Relaxed structures from a DFT study of an O vacancy holding one H in amorphous In-Zn oxide (In:Zn = 1:3)

They can include metastable forms and reference structures, such as a clean host or a free molecule. Learned potentials proposed many of the starting structures, and made any amorphous part.

A periodic cell (HIn18O80Zn54, charge +1), relaxed in r2SCAN:
153
Lattice="12.2725 0 0 0 12.2725 0 0 0 12.2725" pbc="T T T"
Zn 1.999 0.482 0.093
O 0.277 9.102 0.135
O 9.876 6.457 0.217
Zn 2.369 9.283 0.232
O 6.922 1.865 0.278
Zn 3.137 3.177 0.449
O 12.238 12.117 0.364
In 8.998 1.599 0.467
O 4.634 6.759 0.57
Zn 5.379 4.967 0.74
O 9.395 10.162 0.657
In 10.521 4.562 0.832
Zn 9.049 8.178 0.767
O 10.856 2.493 0.9
O 0.334 4.532 1.21
O 7.255 5.245 1.27
O 1.932 7.426 1.298
Zn 5.246 11.074 1.435
O 1.966 1.907 1.458
O 3.939 9.584 1.462
Zn 5.696 2.151 1.79
O 4.438 3.655 1.843
Zn 12.238 8.612 1.97
Zn 0.241 2.653 2.112
O 9.022 0.477 2.205
Zn 1.076 5.9 2.329
O 7.07 10.729 2.266
Zn 0.175 11.811 2.329
Zn 7.157 6.731 2.426
In 3.798 7.468 2.412
O 4.951 0.399 2.527
Zn 9.482 10.755 2.518
O 8.577 8.094 2.691
Zn 3.08 1.067 2.844
O 9.951 4.694 2.844
Zn 8.011 4.172 2.892
O 11.451 10.189 2.91
Zn 7.264 0.338 3.053
O 11.955 1.174 3.23
O 7.096 2.536 3.17
O 11.992 7.123 3.196
Zn 3.273 10.213 3.189
O 2.041 11.667 3.173
O 2.76 5.792 3.268
O 5.718 7.51 3.426
In 6.777 9.331 3.735
Zn 10.098 0.898 3.797
In 9.893 6.741 3.773
In 3.712 4.171 3.916
O 2.756 8.487 3.98
O 7.922 5.752 4.12
O 3.866 2.123 4.337
O 0.551 3.579 4.441
Zn 10.929 3.951 4.393
O 4.869 10.09 4.476
O 9.39 11.373 4.489
Zn 1.069 7.797 4.581
Zn 4.881 12.024 4.706
O 6.691 0.381 4.931
O 5.485 4.542 4.944
Zn 0.106 1.752 5.124
In 6.204 2.519 5.099
Zn 6.262 6.329 5.141
Zn 1.592 11.35 5.073
O 10.289 2.245 5.199
In 11.023 10.26 5.238
O 10.281 8.205 5.278
Zn 3.865 8.591 5.521
O 0.759 9.556 5.557
O 12.146 12.089 5.616
O 10.353 5.356 5.656
O 7.517 9.501 5.689
Zn 8.442 4.909 5.91
Zn 7.988 11.475 5.926
O 3.259 12.155 5.865
Zn 1.089 4.692 5.971
O 2.985 4.209 6.068
O 0.992 6.653 6.147
In 3.203 2.095 6.364
Zn 11.439 7.012 6.352
O 5.072 7.337 6.39
O 7.692 3.212 6.454
O 7.726 6.504 6.733
Zn 4.117 5.548 6.875
In 8.913 8.33 6.935
Zn 6.045 9.049 6.915
O 1.252 1.844 7.005
O 5.212 1.882 6.98
In 9.42 2.077 7.066
O 3.349 9.18 7.387
Zn 1.317 9.303 7.37
O 10.158 10.08 7.397
Zn 0.226 0.098 7.481
O 8.29 0.319 7.563
O 5.805 10.92 7.6
In 3.678 11.251 7.704
O 0.168 4.565 7.811
Zn 10.53 5.121 7.835
Zn 6.413 3.148 8.03
O 10.396 7.08 8.036
Zn 6.284 0.539 8.136
O 11.038 1.187 8.215
O 5.545 4.823 8.153
O 1.577 11.16 8.159
O 9.509 3.663 8.458
Zn 0.982 6.246 8.53
O 2.969 6.152 8.507
O 7.365 8.564 8.469
In 6.903 6.42 8.645
In 0.427 2.694 8.782
O 0.68 8.257 8.822
Zn 11.161 9.136 8.815
In 9.664 11.931 9.143
In 3.645 8.053 9.174
O 4.297 0.105 9.346
Zn 6.527 10.255 9.335
O 2.742 3.34 9.384
O 6.624 1.924 9.574
In 4.218 4.968 9.826
O 11.478 10.982 9.83
O 5.279 6.843 9.933
Zn 3.12 1.473 9.953
Zn 1.112 11.44 10.029
O 8.392 6.38 10.113
O 1.184 1.137 10.243
Zn 9.964 3.042 10.185
H 2.339 3.575 10.247
Zn 8.427 8.605 10.241
O 4.956 9.436 10.152
O 8.191 10.756 10.164
Zn 10.392 6.645 10.408
O 0.008 6.124 10.466
O 10.344 8.625 10.557
O 11.914 3.316 10.659
Zn 0.613 7.938 10.843
O 9.848 1.087 10.852
Zn 4.212 11.029 10.906
Zn 7.089 3.2 11.016
O 2.599 7.956 10.981
Zn 5.66 1.054 11.224
O 5.5 4.21 11.237
Zn 0.84 4.692 11.529
Zn 5.562 7.955 11.548
O 2.396 11.041 11.495
Zn 11.78 1.487 11.589
O 8.877 3.749 11.671
O 3.815 1.573 11.777
Zn 8.091 5.662 11.846
In 11.097 10.452 11.805
O 5.864 11.48 11.9
O 7.368 8.518 11.954
Zn 2.778 6.328 12.109
Zn 7.581 10.548 12.147

A periodic cell (HIn18O80Zn54, charge +1), relaxed in HSE06:
153
Lattice="12.2725 0 0 0 12.2725 0 0 0 12.2725" pbc="T T T"
Zn 1.99 0.482 0.064
O 0.268 9.102 0.136
O 9.874 6.443 0.212
Zn 2.371 9.287 0.231
O 6.936 1.852 0.283
O 12.231 12.116 0.357
In 9.002 1.604 0.482
Zn 3.155 3.155 0.452
O 4.647 6.774 0.581
O 9.397 10.172 0.636
Zn 5.385 4.974 0.743
Zn 9.048 8.183 0.752
O 10.846 2.507 0.888
In 10.51 4.569 0.86
O 0.316 4.54 1.206
O 7.253 5.26 1.287
O 1.94 7.439 1.301
O 1.968 1.894 1.444
Zn 5.278 11.067 1.448
O 3.946 9.589 1.471
Zn 5.708 2.14 1.806
O 4.457 3.645 1.834
Zn 12.225 8.62 1.975
Zn 0.241 2.642 2.084
O 9.026 0.477 2.205
Zn 1.083 5.908 2.32
O 7.084 10.717 2.32
Zn 0.17 11.813 2.33
Zn 7.171 6.752 2.438
In 3.797 7.47 2.41
O 4.954 0.389 2.543
Zn 9.459 10.742 2.514
O 8.607 8.084 2.676
Zn 3.074 1.055 2.841
Zn 7.984 4.191 2.9
O 9.943 4.697 2.858
O 11.437 10.195 2.908
Zn 7.281 0.331 3.081
O 11.952 1.182 3.223
O 7.109 2.526 3.182
O 2.789 5.768 3.224
O 11.991 7.122 3.191
Zn 3.27 10.2 3.19
O 2.039 11.655 3.178
O 5.716 7.522 3.427
Zn 10.108 0.88 3.808
In 9.894 6.738 3.769
In 6.745 9.332 3.765
In 3.739 4.171 3.907
O 2.754 8.47 3.979
O 7.928 5.769 4.129
O 3.838 2.13 4.328
Zn 10.916 3.947 4.412
O 0.535 3.583 4.469
O 4.853 10.092 4.496
O 9.398 11.367 4.499
Zn 1.059 7.801 4.585
Zn 4.884 12.029 4.711
O 5.518 4.516 4.899
O 6.696 0.383 4.953
Zn 0.093 1.756 5.12
In 6.225 2.514 5.104
Zn 6.247 6.32 5.142
Zn 1.587 11.356 5.076
O 10.277 2.235 5.212
In 11.02 10.25 5.239
O 10.277 8.192 5.264
Zn 3.849 8.592 5.527
O 0.751 9.559 5.559
O 12.141 12.09 5.609
O 10.343 5.347 5.672
O 7.518 9.491 5.69
Zn 8.43 4.919 5.917
Zn 8.005 11.468 5.938
O 3.259 12.163 5.874
Zn 1.104 4.693 5.981
O 3.01 4.22 6.054
O 0.982 6.654 6.146
In 3.205 2.109 6.346
Zn 11.427 7.005 6.351
O 5.058 7.337 6.383
O 7.695 3.209 6.461
O 7.708 6.508 6.742
Zn 4.091 5.569 6.91
In 8.915 8.311 6.921
Zn 6.052 9.04 6.916
O 1.275 1.847 7.021
O 5.205 1.892 6.962
In 9.421 2.078 7.074
O 3.352 9.182 7.406
Zn 1.321 9.306 7.374
O 10.162 10.045 7.362
Zn 0.226 0.105 7.468
O 8.309 0.324 7.575
O 5.797 10.92 7.596
In 3.672 11.251 7.698
O 0.184 4.557 7.823
Zn 10.546 5.104 7.825
Zn 6.396 3.153 8.021
O 10.384 7.066 8.029
Zn 6.276 0.542 8.12
O 11.042 1.191 8.222
O 5.545 4.835 8.16
O 1.574 11.162 8.153
O 9.518 3.653 8.456
O 2.967 6.161 8.533
O 7.37 8.559 8.459
Zn 0.975 6.25 8.55
In 6.903 6.422 8.651
In 0.43 2.685 8.778
O 0.658 8.267 8.818
Zn 11.14 9.138 8.814
In 3.646 8.057 9.184
In 9.658 11.964 9.171
O 4.284 0.095 9.331
Zn 6.522 10.242 9.317
O 2.777 3.348 9.381
O 6.606 1.921 9.567
In 4.235 4.975 9.835
O 11.454 10.995 9.84
O 5.275 6.854 9.919
Zn 3.131 1.481 9.952
Zn 1.103 11.445 10.019
O 8.38 6.376 10.11
O 8.188 10.764 10.133
O 1.193 1.14 10.246
Zn 9.962 3.056 10.195
H 2.355 3.595 10.223
Zn 8.428 8.591 10.223
O 4.953 9.436 10.15
Zn 10.386 6.652 10.419
O 0.003 6.129 10.466
O 11.914 3.301 10.637
O 10.339 8.629 10.558
Zn 0.612 7.942 10.838
O 9.827 1.095 10.865
Zn 4.212 11.033 10.897
Zn 7.088 3.176 11.019
O 2.596 7.968 10.974
Zn 5.675 1.035 11.231
O 5.554 4.267 11.225
Zn 0.807 4.685 11.525
Zn 5.564 7.96 11.541
O 2.394 11.037 11.484
Zn 11.764 1.48 11.576
O 8.873 3.749 11.681
O 3.834 1.562 11.768
Zn 8.091 5.648 11.848
In 11.103 10.45 11.808
O 7.375 8.518 11.935
O 5.869 11.465 11.906
Zn 2.795 6.353 12.115
Zn 7.598 10.544 12.091

A periodic cell (HIn18O80Zn54, charge +1), relaxed in r2SCAN:
153
Lattice="12.2725 0 0 0 12.2725 0 0 0 12.2725" pbc="T T T"
Zn 2.07 0.52 0.098
O 0.249 9.123 0.134
O 6.976 1.894 0.213
O 9.88 6.455 0.16
Zn 2.343 9.307 0.252
Zn 3.101 3.205 0.428
O 0.014 12.142 0.377
In 9.039 1.625 0.477
O 4.627 6.787 0.547
Zn 5.364 4.985 0.637
O 9.38 10.18 0.637
Zn 9.087 8.185 0.685
In 10.572 4.567 0.76
O 10.914 2.496 0.883
O 0.377 4.538 1.172
O 7.236 5.254 1.201
O 1.916 7.468 1.321
Zn 5.194 11.091 1.408
O 2.035 1.901 1.51
O 3.897 9.617 1.514
Zn 5.706 2.236 1.665
O 4.428 3.714 1.796
Zn 12.27 8.617 1.978
Zn 0.292 2.655 2.122
O 8.962 0.491 2.208
O 7.03 10.705 2.205
Zn 1.078 5.896 2.329
Zn 7.155 6.779 2.302
Zn 0.245 11.826 2.35
O 5.032 0.501 2.354
In 3.795 7.496 2.407
Zn 9.483 10.774 2.497
O 8.588 8.107 2.611
Zn 7.999 4.189 2.814
O 9.945 4.698 2.766
Zn 3.21 1.049 2.913
O 11.478 10.204 2.884
Zn 7.123 0.342 2.958
O 7.056 2.58 3.122
O 11.964 1.176 3.233
O 2.773 5.801 3.248
O 12 7.116 3.198
O 2.097 11.698 3.247
Zn 3.318 10.236 3.288
O 5.741 7.543 3.368
In 9.879 6.745 3.677
In 6.788 9.361 3.712
Zn 10.093 0.897 3.762
In 3.665 4.132 3.859
O 7.918 5.777 4.034
O 2.768 8.475 4.007
Zn 10.92 3.935 4.312
O 3.906 2.142 4.427
O 0.556 3.625 4.366
O 9.417 11.354 4.454
Zn 1.064 7.81 4.591
O 4.883 10.048 4.578
O 6.707 0.331 4.893
O 5.465 4.601 4.917
In 6.146 2.471 5.022
Zn 6.315 6.426 5.025
Zn 0.119 1.773 5.117
Zn 1.609 11.418 5.14
O 10.308 2.242 5.163
O 10.247 8.189 5.214
In 11.043 10.249 5.21
Zn 5.001 11.863 5.237
O 0.773 9.568 5.544
O 10.312 5.311 5.59
Zn 3.813 8.526 5.582
O 12.131 12.084 5.635
O 7.542 9.488 5.66
Zn 8.392 4.893 5.809
Zn 1.078 4.705 5.936
Zn 8.057 11.464 5.892
O 2.974 4.263 6.034
O 3.254 12.175 6.02
O 0.946 6.672 6.178
Zn 11.353 6.937 6.224
O 7.696 3.177 6.32
O 5.079 7.298 6.39
In 3.227 2.195 6.578
Zn 4.485 5.306 6.551
O 7.72 6.487 6.692
O 1.184 1.88 6.934
O 5.281 1.856 6.947
In 8.926 8.292 6.918
Zn 6.053 9.036 6.853
In 9.41 2.037 7.011
O 10.149 10.03 7.343
O 3.261 9.115 7.436
Zn 1.231 9.33 7.374
Zn 0.163 0.175 7.505
O 8.244 0.289 7.537
O 5.715 10.894 7.517
O 0.092 4.549 7.744
Zn 10.421 4.997 7.745
In 3.588 11.195 7.836
Zn 6.569 3.101 7.974
O 10.422 6.96 8.005
Zn 6.252 0.512 8.139
O 5.588 4.752 8.077
O 10.939 1.169 8.23
O 1.496 11.176 8.19
O 9.34 3.615 8.44
Zn 0.571 6.372 8.387
O 7.338 8.553 8.428
In 6.846 6.416 8.604
In 0.737 2.829 8.809
O 2.973 3.095 8.824
O 0.594 8.32 8.844
Zn 11.119 9.253 8.844
O 2.596 6.059 8.915
In 3.601 8.021 9.194
In 9.611 11.992 9.182
Zn 6.501 10.253 9.273
O 4.354 0.07 9.388
O 6.661 1.908 9.546
In 4.185 4.661 9.684
H 2.21 6.087 9.812
O 5.144 6.725 9.842
Zn 3.207 1.552 9.949
O 11.443 11.028 9.862
Zn 10.04 2.998 10.101
O 8.343 6.393 10.061
O 4.959 9.392 10.12
O 8.148 10.757 10.13
Zn 1.088 11.489 10.07
Zn 8.401 8.613 10.203
O 1.252 1.173 10.278
Zn 10.356 6.646 10.324
O 12.255 6.133 10.457
O 10.313 8.627 10.537
O 11.963 3.332 10.598
O 9.88 1.086 10.882
Zn 0.543 7.955 10.862
Zn 4.222 10.984 10.921
Zn 7.161 3.199 10.953
O 2.548 7.972 10.994
O 5.561 4.222 11.147
Zn 5.698 1.04 11.206
Zn 0.903 4.678 11.481
Zn 5.57 7.879 11.455
O 2.409 11.052 11.506
Zn 11.837 1.513 11.569
O 8.952 3.757 11.613
O 3.863 1.629 11.764
Zn 8.112 5.639 11.791
In 11.102 10.518 11.844
O 7.351 8.492 11.915
O 5.862 11.468 11.877
Zn 2.775 6.347 12.138
Zn 7.55 10.521 12.15

A periodic cell (HIn18O80Zn54, charge +1), relaxed in HSE06:
153
Lattice="12.2725 0 0 0 12.2725 0 0 0 12.2725" pbc="T T T"
Zn 2.068 0.524 0.071
O 9.894 6.435 0.142
O 0.24 9.122 0.137
O 6.996 1.892 0.225
Zn 2.35 9.307 0.25
Zn 3.139 3.18 0.439
O 0.016 12.147 0.374
In 9.05 1.626 0.486
Zn 5.378 4.998 0.642
O 4.645 6.804 0.557
O 9.384 10.198 0.612
Zn 9.107 8.19 0.65
In 10.565 4.569 0.783
O 10.911 2.508 0.868
O 0.366 4.547 1.163
O 7.243 5.276 1.21
O 1.933 7.479 1.316
Zn 5.241 11.079 1.416
O 2.046 1.893 1.502
O 3.914 9.621 1.525
Zn 5.731 2.233 1.687
O 4.457 3.713 1.798
Zn 12.245 8.632 1.983
Zn 0.298 2.642 2.101
O 8.956 0.498 2.209
Zn 1.087 5.91 2.31
Zn 7.178 6.813 2.301
O 7.057 10.691 2.267
O 5.049 0.493 2.354
In 3.795 7.497 2.405
Zn 0.237 11.833 2.357
Zn 9.435 10.759 2.494
O 8.64 8.09 2.574
Zn 7.978 4.216 2.819
O 9.94 4.702 2.776
Zn 3.223 1.036 2.906
O 11.46 10.216 2.882
Zn 7.128 0.34 2.985
O 7.061 2.591 3.15
O 11.952 1.186 3.227
O 2.797 5.78 3.208
O 12.001 7.119 3.188
Zn 3.305 10.221 3.285
O 2.099 11.694 3.253
O 5.744 7.554 3.362
In 9.882 6.743 3.667
In 6.736 9.368 3.748
Zn 10.092 0.881 3.771
In 3.696 4.138 3.853
O 7.922 5.796 4.043
O 2.762 8.458 4.004
Zn 10.898 3.924 4.331
O 3.909 2.152 4.415
O 0.53 3.618 4.396
O 9.418 11.347 4.465
Zn 1.049 7.817 4.592
O 4.856 10.046 4.6
O 6.704 0.335 4.914
O 5.471 4.598 4.926
In 6.151 2.469 5.034
Zn 6.306 6.43 5.019
Zn 0.092 1.776 5.121
Zn 1.601 11.424 5.14
O 10.28 2.229 5.177
O 10.242 8.175 5.2
In 11.037 10.245 5.21
Zn 5.011 11.848 5.279
O 0.76 9.574 5.544
O 10.297 5.295 5.606
Zn 3.786 8.52 5.592
O 12.129 12.088 5.633
O 7.536 9.474 5.659
Zn 8.376 4.898 5.819
Zn 1.088 4.709 5.938
Zn 8.063 11.457 5.902
O 2.982 4.252 6.021
O 3.249 12.181 6.03
O 0.929 6.677 6.172
Zn 11.334 6.924 6.221
O 7.681 3.176 6.336
O 5.066 7.298 6.378
In 3.22 2.19 6.541
Zn 4.488 5.295 6.562
O 7.703 6.49 6.702
O 5.26 1.862 6.94
In 8.926 8.271 6.903
Zn 6.054 9.019 6.853
O 1.198 1.884 6.969
In 9.388 2.025 7.019
O 10.149 9.99 7.315
Zn 1.227 9.34 7.378
Zn 0.153 0.189 7.503
O 8.227 0.286 7.547
O 3.257 9.117 7.454
O 5.694 10.889 7.5
Zn 10.451 4.971 7.734
O 0.121 4.554 7.753
In 3.573 11.194 7.833
Zn 6.536 3.102 7.977
O 10.414 6.941 7.999
Zn 6.236 0.516 8.134
O 5.578 4.761 8.099
O 10.894 1.124 8.218
O 1.49 11.183 8.188
O 9.361 3.599 8.43
Zn 0.574 6.389 8.385
O 7.339 8.544 8.415
In 6.843 6.412 8.609
In 0.8 2.865 8.821
O 0.571 8.336 8.84
O 2.991 3.121 8.857
O 2.608 6.08 8.917
Zn 11.097 9.261 8.852
In 3.605 8.028 9.202
Zn 6.492 10.236 9.245
In 9.597 12.006 9.201
O 4.349 0.055 9.37
O 6.644 1.908 9.549
In 4.187 4.683 9.711
H 2.207 6.105 9.803
O 5.145 6.741 9.832
Zn 3.23 1.551 9.944
O 11.425 11.032 9.88
Zn 10.042 2.999 10.103
O 8.331 6.384 10.052
O 4.955 9.397 10.116
O 8.14 10.759 10.091
Zn 1.084 11.494 10.065
Zn 8.398 8.588 10.179
O 1.272 1.173 10.288
Zn 10.359 6.648 10.313
O 12.263 6.139 10.446
O 10.3 8.621 10.541
O 11.972 3.318 10.566
O 9.865 1.084 10.894
Zn 0.546 7.96 10.857
Zn 4.23 10.993 10.918
Zn 7.157 3.188 10.961
O 2.549 7.983 10.985
O 5.585 4.254 11.144
Zn 5.72 1.03 11.227
Zn 11.828 1.509 11.55
Zn 0.874 4.68 11.474
Zn 5.575 7.887 11.45
O 2.414 11.046 11.499
O 8.953 3.754 11.614
O 3.884 1.615 11.757
Zn 8.129 5.629 11.791
O 7.362 8.492 11.895
In 11.117 10.529 11.856
O 5.878 11.454 11.881
Zn 2.8 6.367 12.137
Zn 7.578 10.516 12.076
